Relaxed point defects in NaGeS2 (P-1)

Each is one defect in a periodic cell, named by the atoms that it adds and removes. Nearby atoms may have rearranged, and its site needn't be the most stable one. Unless it was free, the lattice is the bulk crystal's, which may come from another functional.

One Ge vacancy (Ge17Na18S36, charge +2), relaxed in r2SCAN:
71
Lattice="-0.9021 -5.7411 -10.0812 -10.5591 -8.1201 -0.0808 -10.3117 8.7227 -0.1182" pbc="T T T"
Na -7.902 -5.509 -10.138
S -12.502 -11.295 -9.429
S -8.985 -3.04 -9.364
S -15.953 -2.783 -9.423
S -17.31 -7.228 -9.25
Ge -18.024 -3.382 -9.287
S -13.723 1.054 -9.258
S -10.459 -7.452 -9.197
Ge -3.993 -3.813 -9.181
Ge -11.081 -3.565 -9.241
Na -13.354 -8.726 -8.586
Na -9.641 -0.544 -8.272
Na -16.767 -0.319 -8.288
Ge -11.516 -5.702 -8.188
Ge -18.423 -5.522 -8.233
Ge -4.475 -5.929 -8.117
S -19.163 -2.081 -7.783
S -9.952 2.186 -7.758
S -6.551 -6.223 -7.652
S -13.594 -6.13 -7.711
S -12.192 -2.27 -7.728
S -5.058 -2.459 -7.592
Na -11.074 4.59 -7.077
Na -7.876 -3.721 -6.863
Na -14.806 -3.535 -6.934
S -10.378 -5.215 -6.25
S -17.342 -5.004 -6.276
S -3.294 -5.434 -6.16
Ge -11.595 -3.315 -5.759
Ge -18.584 -3.126 -5.806
S -8.413 -1.168 -5.761
S -15.454 -0.953 -5.849
Ge -4.623 -3.667 -5.737
Na -9.081 1.62 -5.155
Na -16.044 1.754 -5.183
Na -12.765 -6.463 -5.13
Ge -10.144 -1.713 -4.589
Ge -17.126 -1.544 -4.619
S -9.813 4.484 -4.599
S -13.301 -3.854 -4.538
S -6.222 -4.053 -4.418
S -3.074 -2.069 -4.334
S -11.371 0.163 -4.081
S -18.385 0.31 -4.094
S -4.339 -0.453 -4.033
Na -13.912 -1.274 -3.489
Na -20.771 -1.246 -3.354
Na -7.062 -1.533 -3.322
S -11.714 -7.453 -2.72
S -16.514 -2.634 -2.673
S -2.731 -3.165 -2.563
S -9.577 -2.811 -2.622
S -8.137 0.999 -2.576
S -15.14 1.187 -2.628
Ge -17.214 0.779 -2.174
Na -12.001 -4.549 -2.089
Ge -3.183 0.299 -2.053
Ge -10.231 0.635 -2.149
Na -8.473 3.711 -1.995
Na -5.237 -4.875 -1.845
S -7.988 -6.208 -1.05
Ge -10.677 -1.498 -1.108
Ge -17.602 -1.361 -1.121
S -4.278 2.036 -1.09
S -11.312 2.364 -1.136
S -12.77 -2.045 -1.027
Ge -3.769 -1.777 -0.946
S -9.123 6.181 -0.86
S -5.838 -2.285 -0.823
Na -20.66 0.659 -0.281
Na -13.929 0.421 -0.145

One Ge vacancy (Ge17Na18S36, charge -4), loosely relaxed in r2SCAN:
71
Lattice="-0.9021 -5.7411 -10.0812 -10.5591 -8.1201 -0.0808 -10.3117 8.7227 -0.1182" pbc="T T T"
Na -14.524 -5.267 -10.186
Na -1.268 -5.865 -9.944
S -9.381 -7.709 -9.769
S -15.92 -2.742 -9.451
S -12.639 -11.27 -9.277
S -17.338 -7.191 -9.279
Ge -18.004 -3.301 -9.317
S -9.079 -3.125 -9.349
Ge -4.212 -3.7 -9.157
Ge -11.099 -3.95 -9.102
S -13.608 1.134 -8.983
Na -5.912 -8.789 -8.551
Na -9.933 -0.6 -8.35
Ge -18.427 -5.455 -8.285
Na -13.531 -8.816 -8.162
Ge -11.54 -6.213 -8.078
Ge -4.427 -5.898 -8.128
S -19.134 -2.055 -7.774
S -9.947 2.275 -7.773
S -6.562 -6.258 -7.715
S -12.263 -2.431 -7.748
S -13.746 -6.036 -7.604
S -5.305 -2.47 -7.519
Na -7.869 -3.84 -6.889
Na -14.792 -3.537 -6.919
Na -0.976 -3.874 -6.753
S -17.302 -4.984 -6.336
S -10.456 -5.245 -6.152
S -3.393 -5.347 -6.092
S -8.551 -1.14 -5.938
S -12.158 -9.442 -5.759
Ge -11.695 -3.413 -5.768
Ge -18.543 -3.118 -5.815
S -15.374 -0.932 -5.823
Ge -4.664 -3.533 -5.603
Na -9.122 1.613 -5.206
Na -5.669 -6.859 -5.139
Na -12.913 -6.753 -4.93
Ge -10.234 -1.767 -4.724
Ge -17.081 -1.503 -4.644
S -13.364 -3.893 -4.458
S -9.678 4.428 -4.528
S -6.395 -4.172 -4.433
Ge -3.307 -1.916 -4.433
S -18.326 0.355 -4.115
S -11.39 0.099 -4.046
S -4.593 -0.156 -3.942
Na -7.03 -1.535 -3.499
Na -10.782 -9.884 -3.319
Na -13.824 -1.365 -3.325
S -9.531 -2.957 -2.919
S -16.502 -2.587 -2.674
S -8.098 1.064 -2.724
S -15.083 1.18 -2.585
S -2.814 -2.808 -2.458
S -11.948 -7.563 -2.398
Ge -10.121 0.502 -2.156
Ge -17.181 0.827 -2.184
Na -12.402 -4.838 -1.865
Na -5.115 -4.601 -1.931
Na -8.573 3.656 -1.893
Ge -3.401 -0.354 -1.698
Ge -10.233 -1.707 -1.16
S -7.927 -6.141 -1.091
Ge -17.626 -1.314 -1.146
S -11.296 2.119 -1.097
S -4.452 2.467 -0.879
S -9.136 6.213 -0.921
S -6.733 -2.349 -0.791
S -12.36 -2.094 -0.811
Na -6.519 0.475 -0.29

One Ge vacancy (Ge17Na18S36, charge +1, atomic moments summing to 0.6 μB), relaxed in r2SCAN:
71
Lattice="-0.9021 -5.7411 -10.0812 -10.5591 -8.1201 -0.0808 -10.3117 8.7227 -0.1182" pbc="T T T"
S -8.972 -3.027 -9.368
S -15.963 -2.817 -9.43
S -13.787 1.085 -9.408
S -12.479 -11.314 -9.327
Ge -18.04 -3.397 -9.283
S -10.419 -7.444 -9.192
S -17.338 -7.251 -9.247
Ge -11.06 -3.567 -9.228
Ge -3.99 -3.807 -9.099
Na -13.377 -8.759 -8.534
Na -16.644 -0.307 -8.386
Na -9.656 -0.543 -8.278
Ge -11.481 -5.704 -8.18
Ge -18.439 -5.535 -8.232
Ge -4.497 -5.96 -8.135
S -19.164 -2.098 -7.775
S -6.589 -6.264 -7.71
S -13.566 -6.12 -7.734
S -12.175 -2.277 -7.709
S -9.966 2.184 -7.743
S -4.995 -2.518 -7.463
Na -7.782 -3.737 -6.857
Na -14.791 -3.556 -6.93
Na -11.167 4.55 -6.949
S -17.337 -5.028 -6.284
S -3.343 -5.615 -6.162
S -10.35 -5.229 -6.242
Ge -18.57 -3.146 -5.809
S -8.413 -1.169 -5.781
S -15.443 -0.97 -5.846
Ge -11.568 -3.334 -5.744
Ge -4.524 -3.749 -5.596
Na -9.077 1.606 -5.152
Na -5.772 -6.968 -5.093
Na -12.809 -6.507 -5.117
Ge -10.114 -1.731 -4.575
Ge -17.123 -1.556 -4.625
S -9.765 4.47 -4.558
S -13.276 -3.858 -4.525
S -2.993 -2.368 -4.488
S -6.246 -4.156 -4.409
S -11.365 0.134 -4.068
S -18.39 0.292 -4.096
S -4.575 0.338 -4
Na -6.867 -1.439 -3.453
Na -13.91 -1.296 -3.468
Na -20.856 -1.208 -3.353
S -11.781 -7.408 -2.66
S -16.527 -2.642 -2.668
S -2.664 -3.167 -2.633
S -9.518 -2.799 -2.613
S -8.15 1.012 -2.581
S -15.146 1.162 -2.629
Ge -3.348 0.478 -2.171
Ge -17.221 0.77 -2.176
Ge -10.23 0.628 -2.137
Na -11.984 -4.606 -2.03
Na -8.476 3.721 -1.997
Na -5.233 -4.872 -1.868
Ge -3.81 -1.701 -1.134
Ge -10.643 -1.512 -1.1
Ge -17.621 -1.364 -1.121
S -11.323 2.342 -1.108
S -7.992 -6.219 -1.049
S -12.734 -2.073 -1.008
S -5.864 -2.277 -0.918
S -4.292 2.164 -0.938
S -9.144 6.193 -0.864
Na -13.891 0.424 -0.156
Na -10.459 -8.067 -0.147
Na -6.965 0.237 -0.097

One Ge vacancy (Ge17Na18S36, charge -1, atomic moments summing to 0.6 μB), relaxed in r2SCAN:
71
Lattice="-0.9021 -5.7411 -10.0812 -10.5591 -8.1201 -0.0808 -10.3117 8.7227 -0.1182" pbc="T T T"
S -12.522 -11.364 -9.452
S -15.938 -2.796 -9.421
S -17.389 -7.217 -9.277
Ge -18.024 -3.342 -9.306
S -8.976 -3.016 -9.339
Ge -4.063 -3.785 -9.197
Ge -11.047 -3.614 -9.198
S -13.783 1.153 -9.231
S -10.451 -7.514 -9.15
Na -16.572 -0.228 -8.352
Na -13.342 -8.904 -8.28
Ge -18.459 -5.482 -8.263
Na -9.69 -0.511 -8.284
Ge -11.481 -5.751 -8.153
Ge -4.502 -5.862 -8.084
S -13.583 -6.111 -7.761
S -19.137 -2.054 -7.775
S -5.142 -2.448 -7.727
S -12.173 -2.333 -7.677
S -9.976 2.241 -7.741
S -6.593 -6.215 -7.598
Na -14.791 -3.547 -6.933
Na -0.866 -3.977 -6.838
Na -7.617 -3.69 -6.781
S -17.308 -5.011 -6.329
S -3.261 -5.435 -6.235
S -10.362 -5.284 -6.21
Ge -4.156 -3.325 -5.798
Ge -18.539 -3.134 -5.815
S -15.4 -0.935 -5.818
Ge -11.594 -3.411 -5.709
S -8.482 -1.184 -5.738
S -2.459 -1.991 -5.475
Na -13.001 -6.8 -5.157
Na -5.587 -6.747 -5.052
Na -9.083 1.593 -5.134
Ge -17.12 -1.497 -4.642
S -9.685 4.39 -4.555
S -13.32 -3.965 -4.537
S -5.817 -3.784 -4.48
Ge -10.165 -1.785 -4.531
S -18.365 0.358 -4.133
S -11.425 0.071 -4.013
S -4.773 0.378 -3.947
Na -13.939 -1.387 -3.412
Na -6.832 -1.44 -3.364
Na -10.814 6.69 -3.368
S -11.862 -7.502 -2.693
S -16.56 -2.594 -2.678
S -9.563 -2.862 -2.578
S -15.139 1.157 -2.604
S -8.212 0.96 -2.531
Ge -3.443 0.297 -2.247
Ge -17.239 0.819 -2.197
S -12.897 5.287 -2.178
Ge -10.278 0.545 -2.076
Na -12.138 -4.737 -2.036
Na -8.493 3.703 -1.986
Na -5.031 -4.776 -1.925
Ge -17.684 -1.317 -1.15
S -7.958 -6.143 -1.077
S -11.354 2.271 -1.058
Ge -3.723 -1.912 -1.04
Ge -10.7 -1.603 -1.044
S -4.357 2.032 -1.014
S -12.784 -2.167 -0.925
S -9.191 6.198 -0.92
S -5.858 -2.273 -0.787
Na -6.776 0.31 -0.091
Na -13.912 0.402 -0.143
Na -0.163 -0.098 -0.032

One Ge vacancy (Ge17Na18S36, charge -3, atomic moments summing to 0.7 μB), loosely relaxed in r2SCAN:
71
Lattice="-0.9021 -5.7411 -10.0812 -10.5591 -8.1201 -0.0808 -10.3117 8.7227 -0.1182" pbc="T T T"
Na -14.533 -5.256 -10.188
Na -1.116 -5.793 -9.986
S -9.401 -7.735 -9.758
S -15.937 -2.736 -9.443
S -13.788 1.349 -9.397
S -12.644 -11.275 -9.303
S -17.36 -7.208 -9.259
Ge -18.016 -3.309 -9.298
S -9.072 -3.11 -9.332
Ge -11.103 -3.926 -9.099
Ge -4.184 -3.741 -9.102
Na -6.007 -8.802 -8.526
Ge -18.434 -5.464 -8.266
Na -9.882 -0.595 -8.335
Na -13.492 -8.782 -8.198
Ge -11.541 -6.189 -8.085
Ge -4.495 -5.871 -8.079
S -19.144 -2.06 -7.758
S -9.961 2.278 -7.755
S -12.266 -2.409 -7.746
S -6.601 -6.265 -7.641
S -13.748 -6.028 -7.612
S -5.304 -2.443 -7.568
Na -7.905 -3.818 -6.858
Na -14.8 -3.536 -6.914
Na -0.94 -3.883 -6.769
S -17.307 -4.995 -6.319
S -10.461 -5.235 -6.151
S -3.399 -5.385 -6.09
S -8.535 -1.134 -5.912
S -12.145 -9.438 -5.794
Ge -11.699 -3.397 -5.767
Ge -18.545 -3.127 -5.804
S -15.38 -0.923 -5.814
Ge -4.664 -3.529 -5.63
Na -9.12 1.609 -5.186
Na -5.706 -6.865 -5.073
Na -12.867 -6.706 -4.986
Ge -10.231 -1.761 -4.717
Ge -17.083 -1.51 -4.634
S -13.366 -3.881 -4.451
Ge -3.278 -1.91 -4.469
S -9.685 4.416 -4.522
S -6.379 -4.123 -4.436
S -18.34 0.34 -4.102
S -11.388 0.101 -4.036
S -4.52 -0.137 -3.854
Na -7.038 -1.508 -3.466
Na -20.999 -1.176 -3.486
Na -13.839 -1.341 -3.322
S -9.54 -2.961 -2.912
S -16.506 -2.588 -2.657
S -8.098 1.057 -2.691
S -15.112 1.199 -2.567
S -11.807 -7.54 -2.458
S -2.788 -2.747 -2.463
Ge -17.204 0.82 -2.163
Ge -10.128 0.501 -2.144
Na -12.312 -4.801 -1.91
Na -5.188 -4.6 -1.889
Na -8.632 3.648 -1.88
Ge -3.208 -0.312 -1.766
Ge -10.248 -1.712 -1.156
S -7.964 -6.157 -1.063
Ge -17.639 -1.322 -1.13
S -11.296 2.127 -1.093
S -4.359 1.954 -0.95
S -9.153 6.216 -0.909
S -6.743 -2.376 -0.774
S -12.377 -2.108 -0.818
Na -6.698 0.39 -0.187

One S vacancy (Ge18Na18S35, charge +2), relaxed in r2SCAN:
71
Lattice="-0.9021 -5.7411 -10.0812 -10.5591 -8.1201 -0.0808 -10.3117 8.7227 -0.1182" pbc="T T T"
Na -14.819 -5.342 -10.198
Na -7.994 -5.551 -10.096
S -12.545 -11.342 -9.399
S -9.053 -3.024 -9.375
S -15.951 -2.831 -9.353
Ge -4.044 -3.882 -9.3
Ge -18.031 -3.403 -9.252
S -10.454 -7.448 -9.191
S -17.333 -7.239 -9.223
Ge -11.138 -3.58 -9.216
S -13.881 0.897 -9.154
Na -13.423 -8.77 -8.579
Na -9.701 -0.543 -8.26
Na -16.751 -0.322 -8.295
Ge -4.55 -5.994 -8.175
Ge -11.531 -5.723 -8.162
Ge -18.45 -5.538 -8.2
S -5.169 -2.555 -7.78
S -19.175 -2.085 -7.768
S -13.598 -6.181 -7.675
S -12.242 -2.295 -7.69
S -9.983 2.178 -7.746
S -6.616 -6.199 -7.569
Na -11.076 4.58 -7.077
Na -7.912 -3.678 -6.924
Na -14.832 -3.616 -6.882
S -3.284 -5.562 -6.3
S -10.379 -5.223 -6.234
S -17.388 -5.021 -6.233
Ge -4.309 -3.617 -6.022
Ge -18.619 -3.129 -5.784
S -15.46 -1.022 -5.833
Ge -11.622 -3.343 -5.732
S -8.445 -1.182 -5.747
Na -15.936 1.641 -5.21
Na -12.767 -6.517 -5.088
Na -9.146 1.625 -5.136
Ge -10.177 -1.729 -4.57
Ge -17.145 -1.562 -4.595
S -9.863 4.511 -4.588
S -13.31 -3.9 -4.501
S -5.798 -3.684 -4.314
Ge -3.863 -2.384 -4.063
S -11.421 0.141 -4.07
S -18.364 0.322 -4.084
S -4.413 -0.215 -3.979
Na -13.937 -1.322 -3.457
Na -7.102 -1.316 -3.303
Na -20.803 -1.211 -3.339
S -11.733 -7.471 -2.678
S -9.56 -2.791 -2.606
S -16.541 -2.646 -2.645
S -8.223 1.073 -2.55
S -15.121 1.187 -2.623
S -2.65 -3.176 -2.382
Ge -17.198 0.782 -2.162
Na -11.998 -4.599 -2.064
Ge -3.23 0.269 -2.051
Ge -10.302 0.639 -2.13
Na -8.568 3.757 -1.989
Na -15.436 3.811 -1.842
S -4.291 2.061 -1.152
Ge -10.691 -1.507 -1.092
Ge -17.61 -1.353 -1.1
S -11.414 2.328 -1.088
S -7.956 -6.196 -1.036
S -12.777 -2.08 -1.011
S -5.867 -2.287 -0.868
Ge -3.764 -1.813 -0.899
S -9.141 6.224 -0.845
Na -20.615 0.723 -0.308

One S vacancy (Ge18Na18S35, charge -2), loosely relaxed in r2SCAN:
71
Lattice="-0.9021 -5.7411 -10.0812 -10.5591 -8.1201 -0.0808 -10.3117 8.7227 -0.1182" pbc="T T T"
Na -11.239 2.928 -10.175
Na -14.952 -5.567 -10.138
Na -8.234 -5.588 -10.095
Ge -11.269 -3.231 -9.518
S -12.564 -11.379 -9.351
S -15.949 -2.853 -9.427
S -10.52 -7.299 -9.279
Ge -18.028 -3.408 -9.265
S -9.008 -3.024 -9.279
S -17.379 -7.26 -9.235
S -13.77 1.079 -9.232
Ge -4.103 -3.774 -9.144
Na -13.013 -8.693 -8.429
Ge -11.558 -5.447 -8.345
Na -16.607 -0.33 -8.346
Ge -18.46 -5.541 -8.212
Ge -4.551 -5.913 -8.103
Na -9.759 -0.637 -8.144
S -13.617 -6.046 -7.747
S -19.133 -2.115 -7.734
S -9.985 2.207 -7.704
S -6.62 -6.317 -7.647
S -5.221 -2.503 -7.62
S -12.181 -2.268 -7.509
Na -7.92 -3.782 -6.868
Na -14.661 -3.576 -6.893
Na -0.874 -3.992 -6.762
S -10.363 -5.288 -6.343
S -17.304 -5.061 -6.295
S -3.398 -5.441 -6.165
S -12.05 -9.536 -5.756
Ge -18.555 -3.21 -5.766
S -15.433 -1.004 -5.798
Ge -4.657 -3.578 -5.656
Ge -11.521 -3.443 -5.689
S -8.367 -1.224 -5.748
Na -12.607 -6.712 -5.235
Na -16.028 1.783 -5.182
Na -9.107 1.458 -5.095
Ge -10.101 -1.832 -4.562
Ge -17.123 -1.584 -4.598
S -13.23 -4.045 -4.455
Ge -3.21 -1.961 -4.49
S -9.683 4.329 -4.481
S -6.336 -4.168 -4.438
S -11.44 -0.06 -4.26
S -18.381 0.28 -4.089
S -4.431 -0.086 -3.97
Na -13.816 -1.443 -3.461
Na -20.89 -1.223 -3.466
Na -7.057 -1.499 -3.286
S -11.741 -7.402 -2.555
S -16.529 -2.645 -2.63
S -15.149 1.13 -2.592
S -2.636 -3.039 -2.515
S -9.572 -2.767 -2.548
S -8.332 0.909 -2.534
Ge -17.231 0.76 -2.157
Ge -10.602 1.007 -2.243
Na -11.921 -4.56 -2.001
Ge -3.279 0.403 -2.047
Na -5.149 -4.826 -1.915
Na -8.279 3.565 -1.877
Ge -10.766 -1.28 -1.207
Ge -17.667 -1.376 -1.106
S -7.992 -6.222 -1.029
S -12.798 -2.147 -0.962
Ge -3.737 -1.728 -0.992
S -4.329 2.145 -1.041
S -9.177 6.162 -0.884
S -5.808 -2.312 -0.828

One S vacancy (Ge18Na18S35, charge -4), relaxed in r2SCAN:
71
Lattice="-0.9021 -5.7411 -10.0812 -10.5591 -8.1201 -0.0808 -10.3117 8.7227 -0.1182" pbc="T T T"
S -10.49 -8.497 -9.599
Ge -18.415 -2.783 -9.457
S -16.115 -2.83 -9.479
S -12.609 -11.392 -9.409
S -8.918 -3 -9.259
S -17.445 -7.035 -9.181
S -13.853 0.99 -9.193
Ge -4.121 -3.866 -9.15
Ge -10.922 -3.924 -8.968
Na -13.238 -8.769 -8.673
Ge -18.648 -5.122 -8.409
Na -9.626 -0.42 -8.37
Na -6.666 -9.113 -8.126
Ge -4.575 -5.982 -8.078
Ge -10.959 -6.218 -7.841
S -12.23 -2.405 -7.763
S -10.122 2.299 -7.756
S -13.274 -6.22 -7.732
S -6.677 -6.287 -7.648
S -5.143 -2.513 -7.642
Na -14.882 -3.601 -7.062
Na -11.182 4.668 -6.877
S -9.289 -10.355 -6.784
Na -7.865 -3.688 -6.76
S -17.522 -4.86 -6.388
S -3.397 -5.533 -6.183
S -15.486 -1.052 -5.862
S -10.325 -4.904 -5.826
S -8.538 -1.047 -5.843
Ge -11.751 -3.217 -5.712
Ge -4.498 -3.543 -5.598
Ge -18.767 -3.116 -5.554
Na -9.078 1.645 -5.167
Na -5.766 -6.952 -5.098
Na -12.806 -6.46 -5.101
Ge -10.299 -1.587 -4.683
S -6.278 -4.117 -4.492
S -13.474 -3.848 -4.525
Ge -2.793 -2.007 -4.483
Ge -17.097 -1.69 -4.538
S -18.315 0.196 -4.166
S -9.836 4.211 -4.238
S -4.354 -0.261 -4.028
S -11.371 0.291 -3.937
Na -20.757 -1.224 -3.534
Na -13.912 -1.236 -3.511
Na -7.019 -1.591 -3.412
S -9.628 -2.856 -2.927
S -11.772 -7.452 -2.669
S -15.072 1.203 -2.696
S -16.377 -2.59 -2.525
S -8.093 0.913 -2.52
S -2.704 -3.225 -2.405
Ge -17.184 0.839 -2.277
Na -12.035 -4.619 -2.124
Ge -3.293 0.247 -2.081
Ge -10.164 0.452 -1.99
Na -5.254 -4.839 -1.894
Na -8.658 3.604 -1.761
S -8.055 -6.16 -1.548
S -12.793 -2.085 -1.138
Ge -10.609 -1.809 -1.141
Ge -17.542 -1.243 -1.107
S -4.348 2.013 -1.075
Ge -3.767 -1.859 -0.975
S -9.087 6.286 -0.955
S -11.209 2.122 -0.912
S -5.886 -2.256 -0.832
Na -10.309 -7.959 -0.234
Na -6.825 0.345 -0.08
Na -13.755 0.507 -0.132

One S vacancy (Ge18Na18S35, charge -5, atomic moments summing to 0.6 μB), relaxed in r2SCAN:
71
Lattice="-0.9021 -5.7411 -10.0812 -10.5591 -8.1201 -0.0808 -10.3117 8.7227 -0.1182" pbc="T T T"
Na -14.727 -5.283 -10.197
S -10.521 -8.46 -9.562
S -12.733 -11.419 -9.409
S -16.066 -2.858 -9.45
Ge -18.38 -2.679 -9.449
S -17.439 -6.914 -9.213
Ge -4.373 -3.543 -9.22
S -8.857 -2.977 -9.242
S -13.855 1.186 -9.233
Ge -10.86 -3.916 -8.957
Na -13.257 -8.803 -8.612
Ge -18.664 -5.032 -8.396
Na -16.633 -0.305 -8.369
Na -9.582 -0.412 -8.334
Ge -4.668 -5.754 -8.162
Ge -10.914 -6.224 -7.85
S -13.232 -6.198 -7.766
S -12.181 -2.397 -7.76
S -6.737 -6.269 -7.661
S -10.113 2.32 -7.742
S -5.111 -2.344 -7.268
Na -14.841 -3.63 -7.051
S -9.285 -10.484 -6.854
Na -0.97 -4.056 -6.772
Na -7.778 -3.669 -6.714
S -17.509 -4.898 -6.374
S -3.458 -5.54 -6.232
S -15.476 -1.071 -5.851
S -10.284 -4.882 -5.824
S -8.549 -1.054 -5.795
Ge -11.728 -3.221 -5.706
Ge -4.496 -3.602 -5.459
Ge -18.759 -3.162 -5.548
Na -9.079 1.63 -5.15
Na -5.759 -6.958 -5.144
Na -12.761 -6.478 -5.138
Ge -17.116 -1.692 -4.555
Ge -10.314 -1.59 -4.641
S -13.457 -3.868 -4.539
Ge -2.703 -2.212 -4.484
S -6.285 -4.213 -4.367
S -4.253 -0.446 -4.211
S -18.353 0.182 -4.208
S -9.797 4.177 -4.191
S -11.396 0.289 -3.908
Na -20.784 -1.273 -3.464
Na -13.938 -1.271 -3.496
Na -6.989 -1.633 -3.42
S -9.66 -2.864 -2.887
S -11.728 -7.495 -2.751
S -15.116 1.168 -2.701
S -16.427 -2.583 -2.523
S -8.114 0.875 -2.5
S -12.919 5.459 -2.434
Ge -3.293 0.239 -2.27
Ge -17.246 0.859 -2.312
Na -12.168 -4.707 -2.046
Ge -10.185 0.442 -1.96
Na -5.156 -4.859 -1.861
Na -8.597 3.594 -1.739
S -8.094 -6.159 -1.539
S -4.401 1.981 -1.497
S -12.84 -2.101 -1.114
Ge -10.658 -1.816 -1.115
Ge -17.583 -1.206 -1.121
Ge -3.716 -1.795 -1.037
S -5.831 -2.255 -0.862
S -11.18 2.137 -0.884
S -9.105 6.265 -0.904
Na -10.59 -8.07 -0.15
Na -6.713 0.394 -0.134

One interstitial Ge atom (Ge19Na18S36, charge +2), relaxed in r2SCAN:
73
Lattice="-0.9021 -5.7411 -10.0812 -10.5591 -8.1201 -0.0808 -10.3117 8.7227 -0.1182" pbc="T T T"
Na -0.942 -5.718 -10.072
S -12.594 -11.336 -9.387
S -9.218 -2.946 -9.372
S -15.886 -2.754 -9.368
S -17.362 -7.187 -9.285
Ge -11.279 -3.559 -9.291
Ge -18.037 -3.323 -9.297
S -10.475 -7.383 -9.216
Ge -4.125 -3.756 -9.183
S -13.864 1.052 -9.213
Na -13.281 -8.857 -8.307
Na -6.458 -8.884 -8.313
Ge -18.488 -5.482 -8.316
Na -9.656 -0.417 -8.338
Ge -11.58 -5.688 -8.194
Ge -4.596 -5.887 -8.137
S -19.158 -2.017 -7.811
S -6.694 -6.198 -7.7
S -5.228 -2.447 -7.666
S -12.459 -2.3 -7.704
S -9.992 2.289 -7.747
S -13.641 -6.121 -7.649
Ge -14.879 -3.225 -7.098
Na -7.851 -3.654 -6.937
Na -0.952 -3.974 -6.822
S -17.36 -4.901 -6.384
S -10.362 -5.117 -6.335
S -3.45 -5.422 -6.202
S -15.434 -1.022 -5.939
S -12.053 -9.547 -5.784
Ge -18.65 -3.075 -5.821
S -8.544 -1.118 -5.797
Ge -4.682 -3.545 -5.706
Ge -11.67 -3.327 -5.746
Na -15.086 -5.849 -5.268
Na -9.179 1.627 -5.155
Na -12.103 -6.895 -5.145
Na -5.769 -6.78 -5.114
Ge -10.24 -1.683 -4.595
Ge -17.156 -1.533 -4.64
S -6.4 -4.074 -4.515
S -13.323 -3.93 -4.475
Ge -3.206 -1.989 -4.509
S -9.747 4.401 -4.543
S -18.29 0.384 -4.166
S -11.502 0.159 -4.088
S -4.468 -0.135 -3.946
Na -20.919 -1.165 -3.47
Na -7.055 -1.542 -3.37
Na -13.929 -1.323 -3.388
S -16.516 -2.581 -2.71
S -15.064 1.217 -2.659
S -9.668 -2.789 -2.647
S -8.268 1.017 -2.574
S -11.767 -7.38 -2.523
S -2.643 -3.03 -2.522
Ge -10.356 0.627 -2.157
Ge -17.146 0.858 -2.216
Na -5.109 -4.733 -2.079
Ge -3.303 0.387 -2.023
Na -8.592 3.743 -1.985
Na -12.076 -4.615 -1.95
Ge -17.625 -1.276 -1.179
S -11.507 2.339 -1.168
S -7.846 -6.07 -1.111
Ge -10.763 -1.508 -1.098
S -4.368 2.158 -1.085
Ge -3.773 -1.748 -0.994
S -5.862 -2.301 -0.892
S -12.828 -2.099 -0.894
S -9.139 6.291 -0.938
Na -7.065 0.222 -0.09
Na -13.916 0.394 -0.146

One interstitial Ge atom (Ge19Na18S36, charge +4), loosely relaxed in r2SCAN:
73
Lattice="-0.9021 -5.7411 -10.0812 -10.5591 -8.1201 -0.0808 -10.3117 8.7227 -0.1182" pbc="T T T"
S -15.891 -3.019 -9.849
S -17.189 -7.204 -9.367
Ge -17.972 -3.45 -9.423
S -9.016 -2.988 -9.432
S -10.271 -7.478 -9.265
Ge -11.077 -3.637 -9.287
S -12.678 -11.628 -9.234
Ge -4.208 -3.959 -9.064
S -13.709 0.866 -9.146
Na -16.383 -0.576 -8.487
Na -9.757 -0.509 -8.37
Na -13.196 -8.984 -8.328
Ge -18.378 -5.561 -8.336
Ge -11.423 -5.802 -8.25
Ge -4.521 -6.174 -8.05
S -18.883 -2.037 -7.876
S -13.479 -6.267 -7.785
S -12.226 -2.35 -7.795
S -9.891 2.226 -7.79
S -5.354 -2.731 -7.565
Na -14.636 -3.833 -7.23
S -6.51 -6.739 -7.045
Na -7.987 -3.62 -6.92
Na -10.993 4.746 -6.896
S -17.135 -5.06 -6.475
S -10.328 -5.209 -6.28
S -13.864 2.931 -6.081
Ge -18.322 -3.194 -5.976
S -8.486 -1.109 -5.862
Ge -11.631 -3.352 -5.812
S -15.069 -0.73 -5.753
S -12.133 -9.667 -5.75
Ge -4.791 -3.648 -5.537
Ge -15.58 1.445 -5.342
Na -12.742 -6.799 -5.203
Na -9.047 1.621 -5.207
S -13.375 -3.961 -4.677
Ge -10.174 -1.714 -4.673
Ge -16.924 -1.585 -4.687
S -9.404 4.485 -4.598
S -6.569 -4.102 -4.417
Ge -3.223 -2.076 -4.406
S -18.203 0.306 -4.309
S -11.426 0.121 -4.096
S -4.413 -0.188 -3.89
Na -9.13 -5.49 -3.749
Na -20.838 -1.183 -3.582
Na -13.618 -1.514 -3.386
Na -7.027 -1.41 -3.405
S -15.246 1.65 -3.115
S -9.522 -2.823 -2.728
S -16.255 -2.541 -2.744
S -8.201 1.018 -2.666
S -11.677 -7.328 -2.629
S -2.69 -3.191 -2.462
Ge -17.224 0.849 -2.32
Ge -10.258 0.566 -2.178
Na -12.371 -4.691 -1.973
Ge -3.176 0.32 -2.03
Na -8.432 3.703 -2.023
Na -5.384 -4.472 -1.916
Ge -17.423 -1.326 -1.221
S -8.054 -6.234 -1.15
Ge -10.593 -1.59 -1.114
S -11.392 2.229 -1.131
S -8.949 6.306 -1.065
S -4.364 1.975 -0.972
S -12.658 -2.22 -0.915
Ge -3.607 -1.782 -0.927
S -5.734 -2.049 -0.569
Na -6.967 0.433 -0.309
Na -20.761 0.559 -0.262
Na -13.706 0.225 -0.133
